Relaxed structures: P-3m1 CaO2H2(0001) on P63/mmc MoTe2(0001)

1 cell of CaO2H2(0001) on 1 of MoTe2(0001), with [1-210] along [11-20]; the film is strained by −0.8% and −0.8% in the plane and +0.6% along its normal. The learned potential PET-MAD placed the film on the substrate, for up to three pairs of terminations. DFT then relaxed up to 6 Å on each side of the interface, with the rest of the substrate held and the rest of the film rigid, and the same atoms of each slab alone.

The interface (4 Ca, 8 H, 4 Mo, 8 O and 8 Te atoms), relaxed in r2SCAN+rVV10:
32
Lattice="3.5458 0 0 -1.7729 3.0708 0 0 0 60.48" pbc="T T F"
Te 1.768 1.024 7.382
Mo -0.007 2.048 9.172
Te 1.767 1.024 10.966
Te 0 2.047 14.443
Mo 1.773 1.024 16.239
Te 0 2.047 18.034
Te 1.773 1.024 21.563
Mo 0 2.047 23.359
Te 1.773 1.024 25.154
Te 0.013 2.05 28.636
Mo 1.787 1.026 30.429
Te 0.014 2.049 32.222
H 1.795 1.009 34.509
O 1.802 1.014 35.468
Ca -1.744 3.061 36.612
O 0.028 2.037 37.761
H 0.029 2.037 38.724
H 1.801 1.018 39.274
O 1.801 1.018 40.237
Ca -1.745 3.066 41.398
O 0.028 2.042 42.558
H 0.028 2.042 43.525
H 1.801 1.019 44.028
O 1.801 1.018 44.995
Ca -1.745 3.066 46.155
O 0.028 2.042 47.315
H 0.027 2.04 48.277
H 1.809 1.014 48.857
O 1.809 1.019 49.819
Ca -1.736 3.066 50.98
O 0.036 2.041 52.124
H 0.04 2.045 53.081

The strained slab of P-3m1 CaO2H2(0001) alone (4 Ca, 8 H and 8 O atoms), relaxed in r2SCAN+rVV10:
20
Lattice="3.5458 0 0 -1.7729 3.0708 0 0 0 32" pbc="T T F"
H 1.81 1.01 6.707
O 1.808 1.012 7.666
Ca -1.738 3.059 8.812
O 0.036 2.035 9.965
H 0.034 2.035 10.928
H 1.799 1.018 11.497
O 1.8 1.02 12.46
Ca -1.746 3.067 13.621
O 0.027 2.044 14.781
H 0.027 2.044 15.748
H 1.8 1.021 16.251
O 1.8 1.02 17.218
Ca -1.746 3.067 18.378
O 0.027 2.044 19.539
H 0.026 2.042 20.5
H 1.808 1.016 21.081
O 1.808 1.021 22.042
Ca -1.737 3.068 23.203
O 0.035 2.043 24.347
H 0.039 2.047 25.304
